Relaxed point defects in Sc3Ga (P63/mmc)

Each is one defect in a periodic cell, named by the atoms that it adds and removes. Nearby atoms may have rearranged, and its site needn't be the most stable one. Unless it was free, the lattice is the bulk crystal's, which may come from another functional.

One Sc vacancy (Ga12Sc35, net moment 6.9 μB), relaxed in PBEsol:
47
Lattice="0 0 -9.8855 0 -10.6669 0 -9.2378 5.3334 0" pbc="T T T"
Ga -6.159 -7.057 -8.65
Sc -3.117 -7.114 -8.65
Ga -0.164 -7.102 -8.65
Sc -1.474 -4.425 -8.65
Sc -7.619 -4.071 -8.65
Sc -4.698 -4.071 -8.65
Ga -2.915 -1.769 -8.65
Sc -1.605 0.908 -8.65
Sc -7.694 0.974 -8.65
Sc -4.623 0.974 -8.65
Sc -9.2 3.553 -8.65
Sc -7.637 -1.071 -6.416
Sc -4.681 -1.071 -6.416
Sc -7.641 -6.191 -6.238
Sc -4.676 -6.191 -6.238
Sc -1.434 -6.232 -6.154
Sc -1.645 -0.898 -6.154
Ga -9.202 1.772 -6.19
Ga -3.115 1.772 -6.19
Sc -0.086 -8.849 -6.135
Ga -6.159 -3.608 -6.108
Sc -2.993 -3.516 -6.135
Sc -6.159 1.838 -6.121
Sc -1.579 -9.714 -3.707
Sc -3.132 -7.2 -3.707
Sc -7.644 -4.462 -3.707
Sc -4.673 -4.462 -3.707
Sc -1.5 -4.38 -3.707
Ga -9.222 -1.805 -3.707
Sc -6.159 -1.849 -3.707
Ga -3.095 -1.805 -3.707
Sc -7.782 0.766 -3.707
Sc -4.535 0.766 -3.707
Sc -9.185 3.467 -3.707
Ga -6.159 3.54 -3.707
Sc -0.086 -8.849 -1.279
Sc -1.434 -6.232 -1.26
Ga -6.159 -3.608 -1.307
Sc -2.993 -3.516 -1.279
Sc -1.645 -0.898 -1.26
Sc -6.159 1.838 -1.294
Sc -7.641 -6.191 -1.176
Sc -4.676 -6.191 -1.176
Ga -9.202 1.772 -1.225
Ga -3.115 1.772 -1.225
Sc -7.637 -1.071 -0.998
Sc -4.681 -1.071 -0.998

One Ga vacancy (Ga11Sc36, net moment 10.8 μB), relaxed in PBEsol:
47
Lattice="0 0 -9.8855 0 -10.6669 0 -9.2378 5.3334 0" pbc="T T T"
Sc -3.131 -7.164 -8.65
Sc -7.626 -4.463 -8.65
Sc -4.673 -4.413 -8.65
Sc -1.519 -4.373 -8.65
Sc -6.107 -1.831 -8.65
Ga -3.079 -1.778 -8.65
Sc 0 -1.841 -8.65
Sc -4.564 0.92 -8.65
Sc -1.611 0.871 -8.65
Sc -7.718 0.96 -8.65
Ga -6.159 3.556 -8.65
Ga -3.069 -8.883 -6.172
Sc -4.668 -6.253 -6.177
Sc -7.647 -6.249 -6.177
Ga 0 -3.567 -6.172
Ga -6.169 -3.55 -6.172
Sc -3.077 -3.498 -6.177
Sc -4.57 -0.92 -6.177
Sc -1.59 -0.916 -6.177
Sc -6.161 1.835 -6.177
Sc 0 -8.843 -6.128
Sc -1.5 -6.245 -6.128
Sc -7.738 -0.912 -6.128
Sc -3.087 -7.166 -3.707
Ga 0 -7.111 -3.707
Sc -7.647 -4.424 -3.707
Sc -4.674 -4.413 -3.707
Sc -1.496 -4.41 -3.707
Sc -6.151 -1.832 -3.707
Ga -3.079 -1.778 -3.707
Sc 0 -1.842 -3.707
Sc -7.741 0.923 -3.707
Sc -4.563 0.921 -3.707
Sc -1.591 0.909 -3.707
Ga -6.159 3.556 -3.707
Sc 0 -8.843 -1.286
Sc -1.5 -6.245 -1.286
Sc -7.738 -0.912 -1.286
Ga -3.069 -8.883 -1.242
Sc -4.668 -6.253 -1.237
Sc -7.647 -6.249 -1.237
Ga 0 -3.567 -1.242
Ga -6.169 -3.55 -1.242
Sc -3.077 -3.498 -1.237
Sc -4.57 -0.92 -1.237
Sc -1.59 -0.916 -1.237
Sc -6.161 1.835 -1.237
